Relaxed structures from a DFT study of these cases:
- an O vacancy near the interface of amorphous Al2O3 on bixbyite In2O3(001)
- an O vacancy with added H near the interface of amorphous Al2O3 on bixbyite In2O3(001)

They can include metastable forms and reference structures, such as a clean host or a free molecule. Learned potentials proposed many of the starting structures, and made any amorphous part.

A periodic cell (Al44HIn48O137, net moment 1 μB), relaxed in r2SCAN:
230
Lattice="10.1571 0 0 0 10.1571 0 0 0 26.5713" pbc="T T T"
O 6.501 4.056 0.093
O 1.96 4.517 0.261
O 3.884 9.479 0.331
In 2.678 7.778 0.95
In 7.877 2.706 1.107
In 0.088 4.968 1.083
In 7.608 7.764 1.141
In 0.214 9.839 1.06
In 5.292 0.579 1.242
In 2.709 2.794 1.235
In 5.355 5.444 1.259
O 9.316 1.253 2.074
O 1.206 6.449 2.128
O 6.313 9.105 2.123
O 4.21 4.037 2.216
O 4.013 6.8 2.325
O 1.726 9.178 2.396
O 3.668 1.344 2.534
O 8.742 4.143 2.467
O 6.802 6.347 2.515
O 9.082 8.668 2.455
O 6.51 1.752 2.607
O 1.373 3.647 2.671
In 7.831 0.131 3.316
In 2.665 5.254 3.311
In 0.488 7.77 3.644
In 9.983 2.679 3.673
In 5.525 7.767 3.666
In 4.926 2.684 3.758
In 2.672 0.161 3.984
In 7.8 5.231 4.054
O 1.359 1.71 4.821
O 6.453 3.684 4.818
O 9.115 6.815 4.789
O 4.01 8.732 4.75
O 6.8 9.198 4.845
O 8.752 1.273 4.857
O 3.666 4.147 4.899
O 1.74 6.363 4.873
O 9.22 4.035 5.247
O 6.326 6.445 5.229
O 1.26 9.115 5.199
O 4.109 1.342 5.268
In 0.166 0.5 6.212
In 2.695 2.711 6.216
In 7.788 2.699 6.217
In 5.23 4.905 6.233
In 0.172 5.587 6.209
In 2.685 7.784 6.207
In 7.767 7.783 6.199
In 5.239 9.972 6.199
O 6.348 1.364 7.178
O 1.278 4.053 7.204
O 4.112 6.444 7.203
O 9.2 9.122 7.17
O 6.809 4.124 7.549
O 8.751 6.364 7.543
O 3.656 9.211 7.545
O 1.729 1.285 7.579
O 9.124 1.732 7.634
O 1.361 6.823 7.645
O 6.428 8.754 7.619
O 4.032 3.665 7.673
In 7.77 0.168 8.386
In 2.695 5.247 8.428
In 0.511 2.705 8.75
In 4.88 7.799 8.738
In 9.978 7.793 8.738
In 5.581 2.696 8.757
In 2.691 0.171 9.098
In 7.796 5.235 9.066
O 6.434 6.815 9.821
O 6.805 1.266 9.946
O 4.03 1.738 9.947
O 9.134 3.663 9.87
O 1.344 8.764 9.906
O 8.747 9.223 9.931
O 1.733 4.135 9.989
O 3.645 6.385 9.985
O 6.387 4.044 10.296
O 9.225 6.438 10.317
O 4.106 9.151 10.325
O 1.263 1.371 10.363
In 5.259 5.583 11.223
In 7.771 7.784 11.224
In 5.218 0.525 11.306
In 2.686 2.689 11.336
In 7.802 2.697 11.263
In 0.162 4.889 11.287
In 2.694 7.832 11.301
In 0.133 10.002 11.297
O 4.15 4.05 12.178
O 6.308 9.104 12.222
O 9.19 1.364 12.391
O 1.248 6.442 12.363
O 6.435 1.793 12.647
O 8.773 4.111 12.634
O 6.853 6.312 12.558
O 4.046 6.91 12.727
O 9.097 8.768 12.652
O 1.702 9.201 12.701
O 1.383 3.657 12.767
O 3.629 1.306 12.89
In 7.683 0.113 13.422
In 2.743 5.285 13.387
In 4.937 2.774 13.823
In 5.67 7.635 13.792
In 0.403 7.753 13.817
In 9.991 2.744 13.89
In 7.905 5.287 14.15
In 2.507 0.15 14.294
O 3.835 4.276 14.829
O 8.87 7.025 14.862
O 6.846 8.96 14.908
O 1.008 1.448 15.114
O 6.71 3.558 15.083
H 4.086 9.193 15.055
O 8.632 1.074 15.214
O 5.741 1.254 15.219
O 6.127 6.136 15.245
O 9.328 4.153 15.343
O 2.166 6.335 15.264
O 1.118 8.943 15.462
Al 7.225 1.984 15.783
Al 7.932 8.079 15.955
Al 10.097 0.177 16.109
Al 4.734 0.223 16.155
Al 6.012 4.726 16.249
O 3.265 1.147 16.283
Al 3.049 4.939 16.294
O 1.583 3.89 16.413
Al 0.024 4.763 16.737
Al 1.646 7.28 16.709
Al 1.852 2.115 16.754
O 9.099 9.05 16.92
O 4.618 4.088 17.135
O 0.081 6.494 17.193
O 7.446 4.864 17.391
O 7.022 7.596 17.371
O 0.583 1.081 17.552
O 7.267 2.045 17.55
O 5.532 9.878 17.592
O 2.827 6.113 17.661
O 1.429 8.492 18.043
O 9.738 3.92 18.321
Al 7.971 3.453 18.417
Al 7.565 6.306 18.406
Al 9.826 8.139 18.372
O 2.417 2.784 18.469
Al 4.144 3.202 18.576
Al 5.822 8.272 18.605
Al 6.483 0.805 18.729
O 4.107 7.994 18.984
Al 0.725 0.705 19.291
O 4.973 1.794 19.363
Al 1.067 3.594 19.372
Al 3.315 6.205 19.425
O 6.181 6.582 19.402
O 8.877 6.947 19.449
Al 2.569 8.714 19.377
O 6.787 9.397 19.604
O 9.706 9.535 19.613
O 6.899 3.901 19.716
O 4.257 4.557 19.676
O 2.427 0.271 19.766
O 7.688 1.439 20.026
O 0.282 2.195 20.183
O 1.845 4.898 20.245
O 2.081 7.328 20.323
Al 5.927 5.313 20.607
Al 8.208 9.835 20.671
Al 3.92 1.011 20.778
Al 6.489 2.567 20.925
O 4.278 6.266 21.221
Al 8.557 6.783 21.264
Al 3.697 4.237 21.444
O 3.095 2.481 21.51
Al 9.273 2.272 21.594
O 5.532 1.224 21.728
O 7.301 5.672 21.727
Al 1.646 6.167 21.662
O 5.447 3.941 21.795
O 7.882 8.371 21.798
O 3.725 9.499 21.764
O 9.158 0.538 22.018
O 10.037 6.116 22.012
O 7.761 2.953 22.1
Al 3.981 7.723 22.204
O 0.151 3.398 22.516
O 2.49 4.681 22.686
Al 1.829 2.859 22.824
O 1.484 0.975 22.927
O 2.393 7.357 22.871
Al 6.934 4.237 23.094
Al 2.925 10.156 23.2
Al 0.001 0.077 23.402
Al 9.944 4.958 23.42
Al 6.939 8.295 23.354
Al 5.729 1.188 23.479
O 5.214 7.753 23.489
O 0.102 8.572 23.944
O 6.904 10.028 23.975
O 4.104 0.927 24.109
O 6.162 2.737 24.153
O 8.42 4.665 24.174
O 6.118 5.405 24.155
O 7.947 7.367 24.432
O 1.672 3.149 24.598
O 0.855 5.871 24.559
Al 1.751 7.714 24.553
O 2.487 9.364 24.656
O 9.496 1.067 24.773
Al 4.828 6.364 24.892
Al 2.332 4.877 25.154
O 4.111 4.59 25.289
Al 7.475 5.786 25.279
Al 7.93 0.365 25.373
O 3.133 6.815 25.443
Al 9.441 7.774 25.392
Al 0.478 2.26 25.576
Al 5.275 3.28 25.573
Al 3.233 0.485 25.748
O 6.018 6.743 26.281
O 0.878 8.073 26.31
O 8.61 9.157 26.296
O 4.228 2.018 26.421
O 1.601 1.177 26.52
O 6.941 1.196 26.499
O 9.594 3.241 26.543
O 8.791 6.345 26.539

A periodic cell (Al44HIn48O137, charge +3), relaxed in r2SCAN:
230
Lattice="10.1571 0 0 0 10.1571 0 0 0 26.5713" pbc="T T T"
O 6.517 4.058 0.059
O 1.966 4.509 0.286
O 3.891 9.469 0.347
In 2.68 7.774 0.96
In 7.881 2.707 1.093
In 0.086 4.975 1.075
In 7.602 7.761 1.138
In 0.207 9.83 1.056
In 5.302 0.573 1.236
In 2.709 2.783 1.243
In 5.356 5.429 1.249
O 9.315 1.251 2.067
O 1.211 6.443 2.129
O 6.318 9.104 2.127
O 4.22 4.025 2.212
O 4.017 6.79 2.332
O 9.081 8.664 2.449
O 1.725 9.177 2.4
O 3.68 1.338 2.534
O 8.749 4.138 2.463
O 6.8 6.338 2.511
O 6.52 1.751 2.595
O 1.385 3.638 2.686
In 7.837 0.13 3.302
In 2.671 5.249 3.297
In 0.495 7.771 3.631
In 4.939 2.68 3.743
In 9.987 2.674 3.658
In 5.529 7.759 3.652
In 2.68 0.158 3.971
In 7.809 5.228 4.037
O 1.366 1.705 4.818
O 6.463 3.679 4.814
O 9.127 6.813 4.781
O 4.026 8.733 4.751
O 6.811 9.199 4.842
O 8.759 1.268 4.854
O 3.679 4.149 4.895
O 1.755 6.362 4.868
O 9.226 4.033 5.243
O 6.34 6.445 5.226
O 1.273 9.111 5.2
O 4.123 1.342 5.268
In 0.178 0.501 6.191
In 2.707 2.713 6.188
In 7.802 2.696 6.195
In 5.243 4.902 6.208
In 0.187 5.587 6.177
In 2.7 7.784 6.184
In 7.78 7.785 6.173
In 5.256 9.971 6.176
O 6.361 1.361 7.184
O 1.293 4.059 7.187
O 4.132 6.443 7.194
O 9.212 9.128 7.159
O 6.82 4.119 7.539
O 8.772 6.372 7.528
O 3.678 9.21 7.544
O 1.746 1.29 7.572
O 9.134 1.732 7.632
O 1.381 6.826 7.632
O 6.449 8.756 7.614
O 4.043 3.661 7.671
In 7.784 0.17 8.363
In 2.713 5.255 8.386
In 0.528 2.713 8.712
In 5.597 2.692 8.728
In 4.9 7.803 8.706
In 10.001 7.803 8.694
In 7.818 5.236 9.025
In 2.727 0.186 9.071
O 9.156 3.676 9.846
O 6.451 6.818 9.806
O 1.369 8.779 9.878
O 8.765 9.233 9.916
O 6.822 1.249 9.969
O 4.066 1.74 9.96
O 1.759 4.156 9.96
O 3.656 6.396 9.971
O 1.304 1.392 10.343
O 6.406 4.037 10.271
O 9.251 6.454 10.288
O 4.149 9.159 10.331
In 7.809 2.71 11.225
In 0.19 4.913 11.23
In 5.264 5.567 11.159
In 7.806 7.782 11.178
In 0.17 10.019 11.236
In 5.24 0.526 11.312
In 2.714 2.724 11.288
In 2.714 7.854 11.269
O 4.177 4.058 12.168
O 9.237 1.405 12.33
O 6.34 9.099 12.3
O 1.263 6.471 12.352
O 6.876 6.296 12.499
O 8.785 4.135 12.58
O 9.125 8.793 12.612
O 6.452 1.781 12.697
O 1.401 3.686 12.713
O 4.042 6.927 12.715
O 1.743 9.246 12.672
O 3.641 1.317 12.926
In 7.779 0.149 13.327
In 2.745 5.302 13.354
In 5.709 7.567 13.71
In 4.931 2.784 13.843
In 9.995 2.823 13.82
In 0.455 7.811 13.793
In 7.923 5.287 14.094
In 2.383 0.315 14.272
O 8.863 7.073 14.748
O 3.766 4.261 14.795
O 6.703 3.587 15.048
O 6.819 8.95 15.016
O 8.556 1.023 15.137
O 0.908 1.581 15.123
O 6.176 6.167 15.203
O 9.301 4.172 15.312
O 2.22 6.43 15.287
O 1.055 9.111 15.367
O 5.609 1.361 15.469
Al 7.226 2.016 15.749
H 6.298 9.434 15.703
Al 8.03 7.984 15.991
Al 10.036 0.224 16.094
Al 6.064 4.776 16.242
O 3.087 1.084 16.286
Al 3.041 4.976 16.265
O 1.551 3.955 16.378
Al 10.134 4.768 16.728
Al 1.737 2.186 16.754
Al 1.65 7.199 16.802
Al 4.683 0.883 16.881
O 9.091 9.065 16.921
O 4.614 4.215 17.075
O 0.018 6.509 17.14
O 7.484 4.83 17.384
O 7.085 7.506 17.361
O 5.698 9.739 17.42
O 7.476 1.981 17.497
O 0.51 1.117 17.553
O 2.779 6.066 17.715
O 1.413 8.481 18.029
O 9.755 3.944 18.329
O 2.396 2.836 18.428
Al 8.011 3.413 18.415
Al 7.609 6.253 18.444
Al 9.805 8.163 18.393
Al 4.125 3.289 18.481
Al 6.658 0.727 18.634
O 4.956 1.706 18.56
Al 5.846 8.213 18.572
O 4.114 8.015 18.953
Al 0.691 0.727 19.288
Al 1.07 3.622 19.396
O 6.178 6.539 19.373
Al 2.563 8.696 19.365
Al 3.291 6.178 19.471
O 8.904 6.938 19.468
O 6.842 9.342 19.544
O 9.704 9.545 19.613
O 2.414 0.27 19.742
O 6.875 3.844 19.674
O 4.273 4.518 19.683
O 7.65 1.407 20.011
O 0.273 2.214 20.19
O 1.874 4.912 20.264
O 2.084 7.336 20.341
Al 5.925 5.299 20.605
Al 8.21 9.805 20.691
Al 3.732 0.92 20.901
Al 6.554 2.582 20.941
O 4.277 6.253 21.202
Al 8.572 6.769 21.291
O 5.432 1.258 21.549
O 3.051 2.478 21.478
Al 3.704 4.214 21.453
Al 9.327 2.265 21.657
O 7.318 5.635 21.693
Al 1.648 6.162 21.703
O 5.463 3.925 21.783
O 7.871 8.354 21.797
O 3.669 9.469 21.794
O 9.165 0.524 22.01
O 10.043 6.098 22.035
O 7.79 2.926 22.118
Al 3.976 7.689 22.22
O 0.178 3.398 22.555
O 2.52 4.662 22.703
O 1.484 0.944 22.917
Al 1.848 2.854 22.869
O 2.392 7.349 22.9
Al 6.934 4.229 23.107
Al 2.875 10.076 23.262
Al 10.148 0.054 23.413
Al 5.68 1.183 23.395
Al 6.924 8.289 23.36
Al 9.942 4.953 23.456
O 5.203 7.753 23.486
O 0.098 8.551 23.947
O 6.881 10.05 23.907
O 4.08 0.899 24.062
O 6.118 2.721 24.095
O 6.109 5.41 24.134
O 8.407 4.654 24.179
O 7.933 7.359 24.428
O 1.699 3.12 24.629
O 0.873 5.843 24.574
Al 1.732 7.678 24.597
O 2.459 9.339 24.729
O 9.487 1.068 24.759
Al 4.822 6.345 24.909
Al 2.347 4.859 25.186
Al 7.9 0.381 25.342
O 4.125 4.576 25.309
Al 7.457 5.772 25.292
Al 9.412 7.784 25.402
O 3.131 6.797 25.467
Al 0.475 2.245 25.591
Al 5.282 3.249 25.565
Al 3.226 0.48 25.778
O 6.013 6.735 26.281
O 0.849 8.05 26.328
O 8.577 9.172 26.28
O 4.217 1.998 26.405
O 1.589 1.162 26.542
O 6.915 1.223 26.465
O 9.595 3.246 26.536
O 8.779 6.344 26.538

A periodic cell (Al44HIn48O137, charge +3), relaxed in r2SCAN:
230
Lattice="10.1571 0 0 0 10.1571 0 0 0 26.5713" pbc="T T T"
O 9.588 3.247 0.001
O 8.796 6.359 0.014
O 6.523 4.086 0.086
O 1.956 4.529 0.283
O 3.874 9.493 0.323
In 2.681 7.793 0.957
In 7.871 2.716 1.119
In 0.084 4.978 1.1
In 0.212 9.854 1.067
In 5.285 0.586 1.238
In 2.707 2.801 1.232
In 7.603 7.781 1.159
In 5.353 5.451 1.276
O 9.313 1.261 2.087
O 1.21 6.462 2.134
O 6.306 9.12 2.137
O 4.212 4.042 2.221
O 4.009 6.811 2.343
O 1.725 9.19 2.405
O 3.667 1.353 2.535
O 8.742 4.146 2.487
O 6.798 6.357 2.534
O 9.08 8.682 2.47
O 6.508 1.76 2.611
O 1.38 3.651 2.687
In 7.828 0.142 3.313
In 2.665 5.261 3.303
In 0.489 7.78 3.639
In 9.986 2.683 3.669
In 5.524 7.774 3.664
In 4.928 2.69 3.75
In 2.674 0.168 3.976
In 7.802 5.237 4.054
O 1.36 1.712 4.827
O 6.454 3.688 4.826
O 9.123 6.819 4.798
O 4.018 8.742 4.761
O 8.755 1.274 4.867
O 3.669 4.156 4.904
O 1.746 6.367 4.876
O 6.806 9.205 4.854
O 6.332 6.452 5.242
O 1.266 9.118 5.207
O 4.115 1.348 5.272
O 9.22 4.038 5.258
In 0.172 0.504 6.199
In 2.702 2.714 6.197
In 7.797 2.701 6.203
In 5.236 4.907 6.217
In 0.18 5.588 6.187
In 2.69 7.788 6.191
In 7.772 7.788 6.184
In 5.247 9.977 6.183
O 6.358 1.365 7.18
O 1.282 4.053 7.197
O 4.122 6.447 7.2
O 9.207 9.127 7.174
O 8.759 6.369 7.548
O 3.669 9.211 7.55
O 1.742 1.288 7.581
O 9.131 1.736 7.643
O 6.817 4.123 7.555
O 1.369 6.82 7.636
O 6.441 8.759 7.624
O 4.041 3.665 7.674
In 7.78 0.169 8.361
In 2.701 5.249 8.382
In 0.528 2.703 8.726
In 5.601 2.697 8.73
In 4.889 7.806 8.711
In 9.981 7.788 8.705
In 7.805 5.238 9.049
In 2.712 0.173 9.081
O 6.431 6.822 9.823
O 6.833 1.256 9.948
O 4.064 1.738 9.938
O 9.158 3.668 9.874
O 1.349 8.758 9.866
O 8.745 9.224 9.937
O 1.758 4.147 9.969
O 3.639 6.38 9.967
O 6.411 4.04 10.298
O 9.226 6.444 10.325
O 4.131 9.148 10.341
O 1.292 1.369 10.361
In 7.836 2.689 11.234
In 5.237 5.563 11.167
In 7.767 7.794 11.199
In 0.139 9.982 11.248
In 5.25 0.534 11.291
In 2.722 2.709 11.284
In 0.19 4.9 11.25
In 2.686 7.815 11.254
O 4.168 4.059 12.204
O 6.319 9.134 12.315
O 9.268 1.36 12.393
O 1.227 6.436 12.414
O 6.803 6.323 12.525
O 6.487 1.812 12.637
O 1.683 9.168 12.607
O 1.401 3.664 12.703
O 8.848 4.089 12.651
O 4.011 6.885 12.709
O 9.056 8.746 12.674
O 3.68 1.305 12.862
In 7.75 0.155 13.425
In 2.727 5.28 13.384
In 5.618 7.653 13.721
In 4.939 2.781 13.829
In 0.372 7.769 13.838
In 10.11 2.713 13.864
In 7.845 5.253 14.005
In 2.421 0.194 14.125
O 3.628 4.174 14.856
O 8.901 6.825 14.897
O 6.568 3.759 14.955
O 1.488 1.78 15.132
O 6.833 8.931 15.052
O 4.101 9.23 15.111
O 8.727 1.026 15.184
O 5.942 1.359 15.215
O 0.913 9.256 15.234
O 6.271 6.353 15.314
O 2.278 6.542 15.37
O 9.029 3.622 15.5
H 3.641 8.502 15.565
Al 7.506 2.326 15.683
Al 5.618 9.959 15.866
Al 7.79 7.736 16.035
Al 9.899 0.03 16.196
O 1.261 4.196 16.346
Al 6.114 4.881 16.286
Al 2.963 4.964 16.297
Al 1.395 2.469 16.758
Al 9.692 4.776 16.799
Al 1.586 7.035 16.94
O 8.963 8.876 16.935
O 4.677 4.24 17.098
O 7.685 4.943 17.274
O 10.104 6.463 17.274
O 7.238 2.206 17.428
O 0.455 1.105 17.491
O 6.931 7.447 17.56
O 5.651 9.91 17.58
O 2.758 5.988 17.784
O 1.364 8.46 17.985
O 2.377 2.902 18.26
O 9.719 3.853 18.386
Al 9.733 8.037 18.398
Al 4.135 3.321 18.511
Al 6.484 0.985 18.647
Al 7.96 3.378 18.601
Al 7.429 6.134 18.714
Al 5.871 8.371 18.748
O 4.098 8.029 18.93
Al 0.694 0.703 19.261
O 4.933 1.899 19.299
Al 2.538 8.717 19.328
Al 1.057 3.634 19.405
Al 3.335 6.242 19.485
O 7.015 4.504 19.592
O 8.855 6.913 19.561
O 9.696 9.518 19.59
O 2.413 0.291 19.665
O 4.253 4.62 19.656
O 6.852 9.66 19.661
O 7.615 1.977 19.787
O 6.211 6.896 19.766
O 0.316 2.184 20.177
O 1.874 4.875 20.311
O 2.048 7.337 20.296
Al 3.907 1.036 20.748
Al 8.283 9.662 20.739
Al 5.9 5.506 20.805
Al 6.421 2.653 20.99
O 4.208 6.298 21.267
Al 3.637 4.245 21.405
Al 8.57 6.735 21.367
O 3.067 2.488 21.468
Al 9.279 2.325 21.583
O 5.538 1.254 21.691
O 5.422 3.983 21.74
Al 1.65 6.185 21.704
O 3.696 9.539 21.74
O 7.285 5.708 21.925
O 7.908 8.332 21.864
O 9.086 0.579 21.955
O 7.76 3.029 22.063
O 10.055 6.094 22.066
Al 3.955 7.774 22.251
O 0.15 3.421 22.504
O 2.503 4.683 22.718
Al 1.821 2.878 22.84
O 1.429 0.997 22.895
O 2.361 7.402 22.877
Al 2.878 0.038 23.183
Al 6.984 4.249 23.18
Al 10.105 0.106 23.392
Al 6.93 8.271 23.413
Al 5.709 1.185 23.47
Al 9.969 4.949 23.487
O 5.207 7.745 23.502
O 0.067 8.608 23.946
O 6.885 10.027 23.974
O 4.068 0.975 24.069
O 6.161 2.742 24.128
O 8.446 4.645 24.248
O 6.117 5.382 24.226
O 7.94 7.347 24.48
O 1.626 3.18 24.604
O 0.861 5.904 24.593
Al 1.738 7.743 24.575
O 2.481 9.39 24.64
O 9.456 1.104 24.749
Al 4.824 6.361 24.934
Al 2.33 4.901 25.184
O 4.102 4.599 25.323
Al 7.909 0.379 25.382
Al 7.474 5.762 25.36
Al 9.432 7.79 25.414
O 3.13 6.836 25.453
Al 0.452 2.27 25.587
Al 5.285 3.297 25.571
Al 3.222 0.504 25.743
O 6.01 6.762 26.317
O 0.875 8.104 26.313
O 8.601 9.18 26.309
O 4.226 2.028 26.41
O 1.586 1.188 26.515
O 6.92 1.224 26.496

A periodic cell (Al44HIn48O137, charge +3), relaxed in r2SCAN:
230
Lattice="10.1571 0 0 0 10.1571 0 0 0 26.5713" pbc="T T T"
O 6.536 4.071 0.094
O 1.985 4.534 0.275
O 3.904 9.488 0.331
In 2.706 7.789 0.939
In 7.898 2.715 1.103
In 0.106 4.982 1.074
In 7.62 7.776 1.137
In 0.235 9.849 1.051
In 5.312 0.588 1.233
In 2.728 2.801 1.222
In 5.369 5.449 1.253
O 9.338 1.26 2.085
O 1.224 6.459 2.127
O 6.33 9.12 2.13
O 4.228 4.048 2.219
O 4.027 6.811 2.333
O 1.743 9.188 2.399
O 3.69 1.357 2.535
O 8.762 4.151 2.476
O 6.81 6.359 2.522
O 9.094 8.682 2.459
O 6.53 1.766 2.613
O 1.402 3.649 2.68
In 7.85 0.146 3.297
In 2.679 5.266 3.284
In 0.503 7.786 3.62
In 5.534 7.78 3.643
In 4.944 2.698 3.739
In 9.997 2.692 3.652
In 2.683 0.178 3.961
In 7.813 5.245 4.035
O 4.032 8.756 4.749
O 1.369 1.725 4.821
O 6.461 3.702 4.826
O 9.131 6.833 4.786
O 6.816 9.223 4.843
O 8.761 1.288 4.866
O 3.679 4.17 4.9
O 1.759 6.376 4.864
O 6.34 6.466 5.233
O 1.273 9.132 5.198
O 4.125 1.367 5.271
O 9.227 4.049 5.251
In 0.178 0.522 6.185
In 2.707 2.735 6.183
In 7.801 2.716 6.192
In 5.24 4.925 6.205
In 0.186 5.607 6.165
In 2.696 7.805 6.167
In 7.778 7.808 6.164
In 5.26 9.996 6.161
O 6.357 1.385 7.194
O 1.284 4.078 7.19
O 4.123 6.465 7.188
O 9.205 9.155 7.156
O 8.763 6.388 7.532
O 3.674 9.236 7.531
O 1.738 1.32 7.571
O 6.817 4.136 7.557
O 1.371 6.846 7.62
O 6.446 8.782 7.612
O 9.127 1.763 7.65
O 4.039 3.689 7.679
In 7.774 0.198 8.358
In 2.697 5.277 8.371
In 0.518 2.745 8.713
In 5.598 2.719 8.731
In 4.885 7.833 8.682
In 9.982 7.814 8.674
In 2.735 0.212 9.049
In 7.81 5.257 9.03
O 6.426 6.84 9.787
O 1.364 8.794 9.831
O 4.067 1.766 9.946
O 9.15 3.7 9.905
O 8.741 9.246 9.902
O 6.828 1.282 9.995
O 1.735 4.194 9.967
O 3.622 6.43 9.953
O 1.309 1.416 10.327
O 6.4 4.068 10.308
O 9.222 6.471 10.303
O 4.145 9.173 10.33
In 5.221 5.619 11.134
In 7.756 7.798 11.162
In 2.676 7.865 11.248
In 0.176 10.029 11.172
In 5.234 0.541 11.305
In 2.706 2.752 11.262
In 7.805 2.755 11.255
In 0.172 4.942 11.264
O 4.129 4.13 12.138
O 9.273 1.446 12.302
O 6.358 9.142 12.343
O 1.181 6.482 12.423
O 6.774 6.337 12.498
O 9.129 8.795 12.53
O 1.698 9.235 12.6
O 6.476 1.795 12.724
O 1.403 3.702 12.713
O 8.811 4.196 12.739
O 3.976 6.952 12.703
O 3.701 1.326 12.875
In 7.873 0.153 13.259
In 2.708 5.35 13.419
In 4.918 2.924 13.734
In 10.08 2.773 13.829
In 5.601 7.607 13.754
In 0.287 7.786 13.816
In 7.766 5.364 14.115
In 2.398 0.211 14.169
H 6.036 1.011 14.404
O 8.498 7.275 14.72
O 3.676 4.151 14.792
O 6.621 3.679 14.974
O 8.562 0.89 15.124
O 1.002 1.474 15.086
O 6.115 9.008 15.241
O 5.864 1.396 15.277
O 6.027 6.162 15.257
O 2.285 6.32 15.335
O 0.962 9.046 15.283
O 9.057 3.539 15.561
Al 7.601 2.32 15.74
O 3.36 0.738 16.042
Al 7.624 8.165 16.02
Al 5.027 0.071 16.149
Al 10.03 0.114 16.071
O 1.51 3.749 16.324
Al 3.003 4.812 16.307
Al 6.018 4.759 16.308
Al 1.906 1.971 16.693
Al 10.046 4.439 16.757
Al 1.53 6.919 16.845
O 10.096 6.178 16.851
O 8.956 9.035 16.912
O 4.598 4.055 17.089
O 7.444 4.811 17.414
O 0.633 0.959 17.507
O 7.273 2.077 17.46
O 6.926 7.536 17.462
O 5.555 9.903 17.722
O 2.679 5.859 17.765
O 1.285 8.277 17.989
O 2.467 2.713 18.375
O 9.735 3.794 18.404
Al 9.685 8.255 18.413
Al 7.534 6.228 18.481
Al 4.177 3.211 18.587
Al 7.968 3.296 18.607
Al 6.532 0.872 18.733
Al 5.822 8.283 18.739
O 4.074 7.896 18.882
Al 0.776 0.7 19.295
Al 2.524 8.616 19.285
O 5.011 1.825 19.363
Al 1.128 3.545 19.383
O 8.908 6.939 19.416
Al 3.283 6.126 19.475
O 6.246 6.677 19.567
O 9.702 9.584 19.625
O 2.455 0.177 19.676
O 6.884 4.048 19.749
O 4.279 4.55 19.684
O 6.844 9.497 19.677
O 7.757 1.703 19.858
O 0.377 2.155 20.22
O 1.895 4.832 20.285
O 2.067 7.282 20.311
Al 5.929 5.38 20.718
Al 3.985 0.983 20.78
Al 8.255 9.785 20.754
Al 6.498 2.655 20.941
O 4.271 6.273 21.233
Al 8.592 6.751 21.286
O 3.124 2.441 21.496
Al 3.706 4.199 21.456
Al 9.321 2.299 21.612
O 5.619 1.233 21.7
Al 1.675 6.149 21.702
O 5.452 3.956 21.833
O 7.328 5.683 21.812
O 7.938 8.342 21.82
O 3.765 9.511 21.759
O 9.14 0.565 22.019
O 10.067 6.089 22.018
O 7.801 2.984 22.088
Al 3.999 7.732 22.229
O 0.19 3.404 22.532
O 2.529 4.661 22.711
Al 1.858 2.845 22.847
O 1.485 0.971 22.912
O 2.407 7.368 22.872
Al 6.981 4.229 23.147
Al 2.939 0.012 23.191
Al 0.009 0.082 23.414
Al 6.969 8.269 23.381
Al 5.764 1.183 23.47
Al 9.97 4.953 23.45
O 5.244 7.738 23.493
O 0.117 8.578 23.946
O 6.931 10.015 23.973
O 4.125 0.948 24.083
O 6.205 2.727 24.156
O 8.457 4.646 24.218
O 6.147 5.39 24.195
O 7.977 7.347 24.455
O 1.698 3.143 24.616
O 0.886 5.877 24.566
Al 1.774 7.725 24.561
O 2.513 9.375 24.648
O 9.509 1.076 24.775
Al 4.856 6.364 24.91
Al 2.36 4.88 25.165
O 4.137 4.596 25.316
Al 7.503 5.769 25.319
Al 7.946 0.366 25.378
O 3.16 6.827 25.448
Al 9.466 7.775 25.403
Al 0.494 2.26 25.586
Al 5.308 3.286 25.57
Al 3.257 0.494 25.742
O 6.042 6.758 26.301
O 0.904 8.085 26.312
O 8.633 9.162 26.303
O 4.253 2.023 26.416
O 1.619 1.177 26.529
O 6.963 1.199 26.508
O 9.622 3.243 26.562
O 8.819 6.349 26.566
